Relaxed crystal structures

Sr3AuPO2 (P4mm), relaxed in r2SCAN:
{"group": "P4mm", "cell": {"a": 4.745, "c": 7.585}, "sites": [["Sr", "1a", 0, 0, 0], ["Sr", "2c", 0.5, 0, 0.3817], ["Au", "1b", 0.5, 0.5, 0.7636], ["P", "1b", 0.5, 0.5, 0.0642], ["O", "1a", 0, 0, 0.3156], ["O", "1b", 0.5, 0.5, 0.4872]]}

Sr3AuPO2 (Pmma), relaxed in r2SCAN:
{"group": "Pmma", "cell": {"a": 7.475, "b": 3.915, "c": 10.117}, "sites": [["Sr", "2e", 0.25, 0, 0.0141], ["Sr", "4j", 0.5349, 0.5, 0.2513], ["Au", "2c", 0, 0, 0.5], ["P", "2e", 0.25, 0, 0.3504], ["O", "2b", 0, 0.5, 0], ["O", "2e", 0.25, 0, 0.7847]]}

Sr3AuPO2 (Pmm2), relaxed in r2SCAN:
{"group": "Pmm2", "cell": {"a": 3.82, "b": 15.768, "c": 7.287}, "sites": [["P", "1a", 0, 0, 0.5], ["Au", "1a", 0, 0, 0.8197], ["Sr", "1c", 0.5, 0, 0.152], ["P", "2g", 0, 0.139, -0.022], ["Au", "2g", 0, 0.1324, 0.3081], ["Sr", "2h", 0.5, 0.1647, 0.6661], ["Sr", "2g", 0, 0.3349, 0.9375], ["Sr", "2g", 0, 0.3399, 0.4101], ["O", "2h", 0.5, 0.3494, 0.1743], ["O", "2h", 0.5, 0.324, 0.6669], ["O", "1b", 0, 0.5, 0.9123], ["O", "1b", 0, 0.5, 0.43], ["Sr", "1d", 0.5, 0.5, 0.168], ["Sr", "1d", 0.5, 0.5, 0.6733]]}

Sr3AuPO2 (P63/mmc), relaxed in r2SCAN:
{"group": "P6_3/mmc", "cell": {"a": 4.031, "c": 20.147}, "sites": [["Sr", "2a", 0, 0, 0], ["Sr", "4f", "1/3", "2/3", 0.6379], ["O", "4f", "1/3", "2/3", 0.0687], ["Au", "2c", "1/3", "2/3", 0.25], ["P", "2b", 0, 0, 0.25]]}

Sr3AuPO2 (P3), relaxed in r2SCAN:
{"group": "P3", "cell": {"a": 7.452, "c": 17.995}, "sites": [["Sr", "3d", 0.6589, -0.0026, 0], ["P", "1a", 0, 0, 0.0978], ["P", "1b", "1/3", "2/3", 0.1252], ["P", "1c", "2/3", "1/3", 0.1278], ["Au", "3d", 0.3208, 0.0006, 0.1179], ["Sr", "1a", 0, 0, 0.2645], ["Sr", "3d", 0.5162, -0.0016, 0.2626], ["O", "1b", "1/3", "2/3", 0.3367], ["O", "3d", 0.8223, 0.6694, 0.3308], ["Sr", "1c", "2/3", "1/3", 0.4255], ["Sr", "3d", 0.167, 0.335, 0.4283], ["O", "1a", 0, 0, 0.4976], ["O", "3d", 0.5012, 0.006, 0.4959], ["Sr", "1b", "1/3", "2/3", 0.593], ["Sr", "3d", 0.8173, 0.6679, 0.5914], ["O", "1c", "2/3", "1/3", 0.6801], ["O", "3d", 0.1821, 0.3348, 0.6535], ["Sr", "3d", 0.656, 0.0211, 0.7608], ["Au", "1a", 0, 0, 0.8766], ["Au", "1b", "1/3", "2/3", 0.8771], ["Au", "1c", "2/3", "1/3", 0.8875], ["P", "3d", 0.3295, -0.0024, 0.8817]]}

Sr3AuPO2 (P-3), relaxed in r2SCAN:
{"group": "P-3", "cell": {"a": 7.467, "c": 18.037}, "sites": [["Sr", "2d", "1/3", "2/3", -0.0002], ["P", "6g", 0.6673, -0.0004, 0.1165], ["Au", "6g", 0.3216, 0, 0.1149], ["Sr", "2c", 0, 0, 0.2288], ["Sr", "6g", 0.5001, 0.0011, 0.2636], ["O", "2d", "1/3", "2/3", 0.335], ["O", "6g", 0.8333, 0.6622, 0.3375], ["Sr", "2d", "2/3", "1/3", 0.4234], ["Sr", "6g", 0.1628, 0.3265, 0.4175], ["O", "1b", 0, 0, 0.5], ["O", "3f", 0.5, 0, 0.5]]}

Sr3AuPO2 (P-1), no spin, relaxed in r2SCAN:
{"group": "P-1", "cell": {"a": 7.57, "b": 7.56, "c": 17.556, "alpha": 94.77, "beta": 93.64, "gamma": 120.23}, "sites": [["Sr", "2i", 0.3053, 0.6902, -0.0012], ["P", "2i", 0.345, 0.3436, 0.0623], ["P", "2i", 0.6805, 0.0212, 0.1279], ["P", "2i", 0.0119, 0.6808, 0.1303], ["Au", "2i", 0.2381, 0.0193, 0.1042], ["Au", "2i", 0.0244, 0.2412, 0.1064], ["Au", "2i", 0.6583, 0.6713, 0.1075], ["Sr", "2i", 0.4208, 0.4125, 0.244], ["Sr", "2i", 0.9049, 0.4066, 0.2495], ["Sr", "2i", 0.4032, 0.8947, 0.246], ["Sr", "2i", 0.9273, 0.928, 0.252], ["O", "2i", 0.7819, 0.1099, 0.3402], ["O", "2i", 0.2871, 0.113, 0.3302], ["O", "2i", 0.7718, 0.6055, 0.3311], ["O", "2i", 0.2768, 0.595, 0.3277], ["Sr", "2i", 0.1378, 0.8033, 0.4165], ["Sr", "2i", 0.6392, 0.8033, 0.4159], ["Sr", "2i", 0.1412, 0.3064, 0.417], ["Sr", "2i", 0.6371, 0.3006, 0.416], ["O", "1b", 0, 0, 0.5], ["O", "1f", 0.5, 0, 0.5], ["O", "1g", 0, 0.5, 0.5], ["O", "1h", 0.5, 0.5, 0.5]]}

Sr3AuPO2 (P3), relaxed in r2SCAN:
{"group": "P3", "cell": {"a": 7.327, "c": 28.284}, "sites": [["Au", "1a", 0, 0, 0.0001], ["Au", "1b", "1/3", "2/3", 0.0002], ["Au", "1c", "2/3", "1/3", 0], ["P", "3d", 0.3331, -0.0002, 0.0006], ["Sr", "3d", 0.6665, 0.0008, 0.0768], ["P", "1a", 0, 0, 0.1547], ["P", "1b", "1/3", "2/3", 0.1549], ["P", "1c", "2/3", "1/3", 0.1516], ["Au", "3d", 0.329, -0.0036, 0.1531], ["Sr", "3d", 0.6629, 0.0221, 0.2307], ["O", "3d", 0.709, 0.6271, 0.2828], ["Sr", "1c", "2/3", "1/3", 0.3352], ["Sr", "3d", 0.1527, 0.3322, 0.3459], ["O", "1a", 0, 0, 0.3905], ["O", "3d", 0.4996, -0.0024, 0.3925], ["Sr", "1b", "1/3", "2/3", 0.4505], ["Sr", "3d", 0.8323, 0.6618, 0.4486], ["O", "1c", "2/3", "1/3", 0.4988], ["O", "3d", 0.1672, 0.3336, 0.4966], ["Sr", "1a", 0, 0, 0.5501], ["Sr", "3d", 0.5051, 0.0072, 0.5559], ["O", "1b", "1/3", "2/3", 0.6015], ["O", "3d", 0.8558, 0.6904, 0.6023], ["Sr", "3d", 0.1344, 0.3249, 0.6552], ["O", "1a", 0, 0, 0.7062], ["O", "1b", "1/3", "2/3", 0.7137], ["O", "1c", "2/3", "1/3", 0.7365], ["Sr", "3d", 0.655, 0.0186, 0.765], ["P", "1a", 0, 0, 0.8456], ["P", "1b", "1/3", "2/3", 0.8486], ["P", "1c", "2/3", "1/3", 0.8547], ["Au", "3d", 0.3317, -0.0003, 0.8445], ["Sr", "3d", 0.6665, -0.0012, 0.9229]]}

Sr3AuPO2 (Pmm2), relaxed in r2SCAN:
{"group": "Pmm2", "cell": {"a": 3.917, "b": 53.377, "c": 7.371}, "sites": [["P", "1a", 0, 0, 0.5], ["Au", "1a", 0, 0, 0.8362], ["Sr", "1c", 0.5, 0, 0.1697], ["P", "2g", 0, 0.0414, -0.0003], ["Au", "2g", 0, 0.0415, 0.3357], ["Sr", "2h", 0.5, 0.0414, 0.6689], ["P", "2g", 0, 0.083, 0.4997], ["Au", "2g", 0, 0.0826, 0.8345], ["Sr", "2h", 0.5, 0.0828, 0.1686], ["P", "2g", 0, 0.1239, -0.0044], ["Au", "2g", 0, 0.1244, 0.3332], ["Sr", "2h", 0.5, 0.1246, 0.6662], ["P", "2g", 0, 0.1668, 0.5014], ["Au", "2g", 0, 0.1653, 0.8277], ["Sr", "2h", 0.5, 0.1642, 0.1564], ["P", "2g", 0, 0.2063, 0.977], ["Au", "2g", 0, 0.2029, 0.2985], ["Sr", "2h", 0.5, 0.2126, 0.6679], ["Sr", "2g", 0, 0.2632, 0.9345], ["Sr", "2g", 0, 0.264, 0.3996], ["O", "2h", 0.5, 0.2679, 0.1662], ["O", "2h", 0.5, 0.2593, 0.6553], ["O", "2g", 0, 0.3104, 0.9087], ["O", "2g", 0, 0.3104, 0.4185], ["Sr", "2h", 0.5, 0.312, 0.1635], ["Sr", "2h", 0.5, 0.3095, 0.6649], ["Sr", "2g", 0, 0.358, 0.9115], ["Sr", "2g", 0, 0.358, 0.4165], ["O", "2h", 0.5, 0.3588, 0.1641], ["O", "2h", 0.5, 0.3575, 0.6638], ["O", "2g", 0, 0.4053, 0.9124], ["O", "2g", 0, 0.4053, 0.4154], ["Sr", "2h", 0.5, 0.4054, 0.164], ["Sr", "2h", 0.5, 0.4054, 0.664], ["Sr", "2g", 0, 0.4527, 0.9138], ["Sr", "2g", 0, 0.4527, 0.4141], ["O", "2h", 0.5, 0.4528, 0.1639], ["O", "2h", 0.5, 0.4526, 0.6639], ["O", "1b", 0, 0.5, 0.9136], ["O", "1b", 0, 0.5, 0.4142], ["Sr", "1d", 0.5, 0.5, 0.164], ["Sr", "1d", 0.5, 0.5, 0.664]]}

Sr3AuPO2 (Pmm2), relaxed in r2SCAN:
{"group": "Pmm2", "cell": {"a": 3.969, "b": 48.707, "c": 7.502}, "sites": [["Au", "1a", 0, 0, 0.6667], ["Au", "1c", 0.5, 0, 0.1668], ["P", "1a", 0, 0, 0.348], ["P", "1c", 0.5, 0, 0.848], ["Sr", "2g", 0, 0.0457, 0.0032], ["Sr", "2h", 0.5, 0.0457, 0.5032], ["P", "2g", 0, 0.0909, 0.6598], ["P", "2h", 0.5, 0.0908, 0.1597], ["Au", "2g", 0, 0.0913, 0.3405], ["Au", "2h", 0.5, 0.0915, 0.841], ["Sr", "2g", 0, 0.1376, 0.0056], ["Sr", "2h", 0.5, 0.1371, 0.5059], ["Au", "2g", 0, 0.1833, 0.6705], ["Au", "2h", 0.5, 0.1821, 0.1611], ["P", "2g", 0, 0.1797, 0.3482], ["P", "2h", 0.5, 0.1838, 0.8475], ["Sr", "2g", 0, 0.2378, 0.0331], ["Sr", "2h", 0.5, 0.2252, 0.4767], ["O", "2h", 0.5, 0.2454, 0.2021], ["Sr", "2h", 0.5, 0.2939, 0.2495], ["Sr", "2h", 0.5, 0.2956, 0.7441], ["O", "2g", 0, 0.2927, 0.9847], ["O", "2g", 0, 0.2955, 0.4998], ["O", "2h", 0.5, 0.3458, 0.2407], ["O", "2h", 0.5, 0.3452, 0.7454], ["Sr", "2g", 0, 0.345, 0.9969], ["Sr", "2g", 0, 0.3457, 0.4926], ["Sr", "2h", 0.5, 0.3971, 0.2436], ["Sr", "2h", 0.5, 0.3969, 0.7452], ["O", "2g", 0, 0.3968, 0.9932], ["O", "2g", 0, 0.3972, 0.4944], ["O", "2h", 0.5, 0.4485, 0.2433], ["O", "2h", 0.5, 0.4484, 0.7443], ["Sr", "2g", 0, 0.4485, 0.9942], ["Sr", "2g", 0, 0.4485, 0.4946], ["Sr", "1d", 0.5, 0.5, 0.2442], ["Sr", "1d", 0.5, 0.5, 0.7445], ["O", "1b", 0, 0.5, 0.9936], ["O", "1b", 0, 0.5, 0.4941]]}

Sr3AuPO2 (Pmm2), relaxed in r2SCAN:
{"group": "Pmm2", "cell": {"a": 4.293, "b": 47.58, "c": 7.481}, "sites": [["Au", "1a", 0, 0, 0.6667], ["Au", "1c", 0.5, 0, 0.1668], ["P", "1a", 0, 0, 0.3344], ["P", "1c", 0.5, 0, 0.8341], ["Sr", "2g", 0, 0.0451, 0.0005], ["Sr", "2h", 0.5, 0.0452, 0.5], ["P", "2g", 0, 0.0899, 0.6662], ["P", "2h", 0.5, 0.0892, 0.1665], ["Au", "2g", 0, 0.0902, 0.3336], ["Au", "2h", 0.5, 0.0902, 0.8341], ["Sr", "2g", 0, 0.1353, -0.0007], ["Sr", "2h", 0.5, 0.1355, 0.5013], ["Au", "2g", 0, 0.184, 0.6717], ["Au", "2h", 0.5, 0.1779, 0.1602], ["P", "2g", 0, 0.1779, 0.3388], ["P", "2h", 0.5, 0.1809, 0.8298], ["Sr", "2g", 0, 0.2259, 0.0364], ["Sr", "2h", 0.5, 0.2245, 0.4695], ["O", "2h", 0.5, 0.2369, 0.1725], ["Sr", "2h", 0.5, 0.2852, 0.1698], ["Sr", "2g", 0, 0.2858, 0.6773], ["O", "2g", 0, 0.2852, 0.9983], ["O", "2h", 0.5, 0.2811, 0.5179], ["O", "2h", 0.5, 0.3396, 0.1764], ["O", "2g", 0, 0.3376, 0.671], ["Sr", "2g", 0, 0.3387, 0.0081], ["Sr", "2h", 0.5, 0.3384, 0.5047], ["Sr", "2h", 0.5, 0.3926, 0.1739], ["Sr", "2g", 0, 0.3923, 0.6742], ["O", "2g", 0, 0.3924, 0.0052], ["O", "2h", 0.5, 0.3918, 0.5081], ["O", "2h", 0.5, 0.4463, 0.1743], ["O", "2g", 0, 0.446, 0.6733], ["Sr", "2g", 0, 0.4463, 0.0062], ["Sr", "2h", 0.5, 0.4462, 0.5065], ["Sr", "1d", 0.5, 0.5, 0.1742], ["Sr", "1b", 0, 0.5, 0.6739], ["O", "1b", 0, 0.5, 0.0061], ["O", "1d", 0.5, 0.5, 0.5071]]}

Sr3AuPO2 (P3m1), relaxed in r2SCAN:
{"group": "P3m1", "cell": {"a": 4.295, "c": 104.274}, "sites": [["Au", "1b", "1/3", "2/3", 0], ["P", "1c", "2/3", "1/3", 0.0033], ["Sr", "1a", 0, 0, 0.0213], ["P", "1b", "1/3", "2/3", 0.0439], ["Au", "1c", "2/3", "1/3", 0.0427], ["Sr", "1a", 0, 0, 0.0635], ["Au", "1b", "1/3", "2/3", 0.0843], ["P", "1c", "2/3", "1/3", 0.0849], ["Sr", "1a", 0, 0, 0.1049], ["P", "1b", "1/3", "2/3", 0.1258], ["Au", "1c", "2/3", "1/3", 0.1255], ["Sr", "1a", 0, 0, 0.146], ["Au", "1b", "1/3", "2/3", 0.1666], ["P", "1c", "2/3", "1/3", 0.1668], ["Sr", "1a", 0, 0, 0.1871], ["P", "1b", "1/3", "2/3", 0.2077], ["Au", "1c", "2/3", "1/3", 0.2077], ["Sr", "1a", 0, 0, 0.2282], ["Au", "1b", "1/3", "2/3", 0.2487], ["P", "1c", "2/3", "1/3", 0.2487], ["Sr", "1a", 0, 0, 0.2693], ["P", "1b", "1/3", "2/3", 0.2897], ["Au", "1c", "2/3", "1/3", 0.2898], ["Sr", "1a", 0, 0, 0.3104], ["Au", "1b", "1/3", "2/3", 0.3309], ["P", "1c", "2/3", "1/3", 0.3307], ["Sr", "1a", 0, 0, 0.3515], ["P", "1b", "1/3", "2/3", 0.3717], ["Au", "1c", "2/3", "1/3", 0.372], ["Sr", "1a", 0, 0, 0.3926], ["Au", "1b", "1/3", "2/3", 0.4138], ["P", "1c", "2/3", "1/3", 0.4124], ["Sr", "1a", 0, 0, 0.433], ["O", "1a", 0, 0, 0.4589], ["Sr", "1b", "1/3", "2/3", 0.4603], ["Sr", "1a", 0, 0, 0.4845], ["O", "1b", "1/3", "2/3", 0.4841], ["O", "1a", 0, 0, 0.5086], ["Sr", "1b", "1/3", "2/3", 0.5092], ["Sr", "1a", 0, 0, 0.5338], ["O", "1b", "1/3", "2/3", 0.5333], ["O", "1a", 0, 0, 0.5579], ["Sr", "1b", "1/3", "2/3", 0.5584], ["Sr", "1a", 0, 0, 0.5831], ["O", "1b", "1/3", "2/3", 0.5826], ["O", "1a", 0, 0, 0.6072], ["Sr", "1b", "1/3", "2/3", 0.6077], ["Sr", "1a", 0, 0, 0.6323], ["O", "1b", "1/3", "2/3", 0.6318], ["O", "1a", 0, 0, 0.6564], ["Sr", "1b", "1/3", "2/3", 0.6569], ["Sr", "1a", 0, 0, 0.6816], ["O", "1b", "1/3", "2/3", 0.6811], ["O", "1a", 0, 0, 0.7057], ["Sr", "1b", "1/3", "2/3", 0.7062], ["Sr", "1a", 0, 0, 0.7308], ["O", "1b", "1/3", "2/3", 0.7303], ["O", "1a", 0, 0, 0.7549], ["Sr", "1b", "1/3", "2/3", 0.7554], ["Sr", "1a", 0, 0, 0.7801], ["O", "1b", "1/3", "2/3", 0.7796], ["O", "1a", 0, 0, 0.8042], ["Sr", "1b", "1/3", "2/3", 0.8047], ["Sr", "1a", 0, 0, 0.8293], ["O", "1b", "1/3", "2/3", 0.8288], ["O", "1a", 0, 0, 0.8535], ["Sr", "1b", "1/3", "2/3", 0.8539], ["Sr", "1a", 0, 0, 0.8786], ["O", "1b", "1/3", "2/3", 0.8781], ["O", "1a", 0, 0, 0.9027], ["Sr", "1b", "1/3", "2/3", 0.9032], ["Sr", "1a", 0, 0, 0.9279], ["O", "1b", "1/3", "2/3", 0.9272], ["O", "1a", 0, 0, 0.9522], ["Sr", "1b", "1/3", "2/3", 0.9523], ["Sr", "1a", 0, 0, 0.9773], ["O", "1b", "1/3", "2/3", 0.9756]]}

Sr3AuPO2 (Cmme), relaxed in r2SCAN:
{"group": "Cmme", "cell": {"a": 7.366, "b": 7.588, "c": 10.861}, "sites": [["Sr", "4g", 0, 0.25, 0.4964], ["Sr", "8l", 0.25, 0, 0.2552], ["Au", "4e", 0.25, 0.25, 0], ["P", "4g", 0, 0.25, 0.8644], ["O", "4b", 0.25, 0, 0.5], ["O", "4g", 0, 0.25, 0.2883]]}

Sr3AuPO2 (Pbcm), relaxed in r2SCAN:
{"group": "Pbcm", "cell": {"a": 7.739, "b": 10.56, "c": 7.708}, "sites": [["Sr", "4d", 0.0833, 0.2503, 0.25], ["Sr", "8e", 0.2165, 0.5526, 0.0021], ["Au", "4c", 0.4387, 0.25, 0], ["P", "4d", 0.4574, 0.1183, 0.25], ["O", "4c", 0.9148, 0.25, 0], ["O", "4d", 0.0218, 0.4921, 0.25]]}
